Relaxed structures from a DFT study of the gas-phase reaction MoH2Cp2 + Si(OH)(OSiH3)3 → MoH(OSi(OSiH3)3)Cp2 + H2; second reactant: a molecular model of a lone silanol, surface modeled: silica

They can include metastable forms and fragments. Learned potentials proposed many of the starting structures.

A free molecule (10 C, 20 H, 1 Mo, 4 O and 4 Si atoms, singlet), relaxed in ωB97X-D3(BJ):
39
pbc="F F F"
Mo -0.263 -0.132 -1.412
C 0.046 -1.344 -3.254
H -0.459 -1.146 -4.196
C -0.401 -2.276 -2.25
H -1.316 -2.865 -2.264
C 0.607 -2.322 -1.263
H 0.537 -2.866 -0.323
C 1.642 -1.419 -1.601
H 2.539 -1.233 -1.015
C 1.308 -0.804 -2.853
H 1.937 -0.117 -3.416
C -1.913 1.37 -0.642
H -2.293 1.282 0.373
C -2.397 0.661 -1.763
H -3.283 0.03 -1.792
C -1.525 0.983 -2.864
H -1.673 0.672 -3.895
C -0.495 1.858 -2.396
H 0.287 2.327 -2.99
C -0.745 2.084 -1.002
H -0.154 2.704 -0.331
H 1.003 0.611 -0.641
O -0.675 -0.763 0.521
Si 0.041 -0.241 1.835
O -0.452 -1.164 3.096
Si -1.401 -2.501 3.032
H -0.825 -3.529 2.124
H -2.777 -2.173 2.577
H -1.473 -3.067 4.404
O 1.679 -0.321 1.824
Si 2.899 0.716 1.512
H 3.818 0.764 2.677
H 2.394 2.089 1.241
H 3.672 0.254 0.328
O -0.357 1.319 2.167
Si 0.028 2.385 3.346
H -1.022 2.402 4.395
H 1.332 2.032 3.97
H 0.13 3.738 2.74

The reactants' complex (10 C, 22 H, 1 Mo, 4 O and 4 Si atoms, singlet), relaxed in ωB97X-D3(BJ):
41
pbc="F F F"
Mo 0.045 0.088 -2.016
C -0.873 -1.983 -1.884
H -1.57 -2.31 -1.115
C -1.197 -1.378 -3.143
H -2.2 -1.142 -3.491
C 0.013 -1.184 -3.888
H 0.103 -0.781 -4.895
C 1.08 -1.684 -3.089
H 2.133 -1.691 -3.364
C 0.542 -2.166 -1.867
H 1.113 -2.599 -1.047
C -0.545 2.084 -2.912
H -0.449 2.32 -3.97
C 0.414 2.372 -1.902
H 1.387 2.834 -2.058
C -0.107 1.946 -0.651
H 0.404 2.026 0.306
C -1.405 1.391 -0.859
H -2.08 1.039 -0.081
C -1.675 1.484 -2.264
H -2.601 1.185 -2.751
H 0.907 -0.192 -0.609
H 1.643 0.444 -2.334
O -0.738 -1.194 1.266
H -0.505 -0.879 0.368
Si -0.346 -0.184 2.473
O 1.153 0.427 2.286
Si 2.622 -0.043 1.72
H 3.571 -0.089 2.862
H 2.547 -1.39 1.103
H 3.1 0.951 0.73
O -1.359 1.082 2.551
Si -1.298 2.604 3.163
H -0.348 3.435 2.38
H -2.657 3.188 3.064
H -0.863 2.578 4.583
O -0.446 -1.026 3.857
Si 0.013 -2.549 4.269
H 1.31 -2.879 3.619
H -1.011 -3.536 3.848
H 0.174 -2.598 5.743
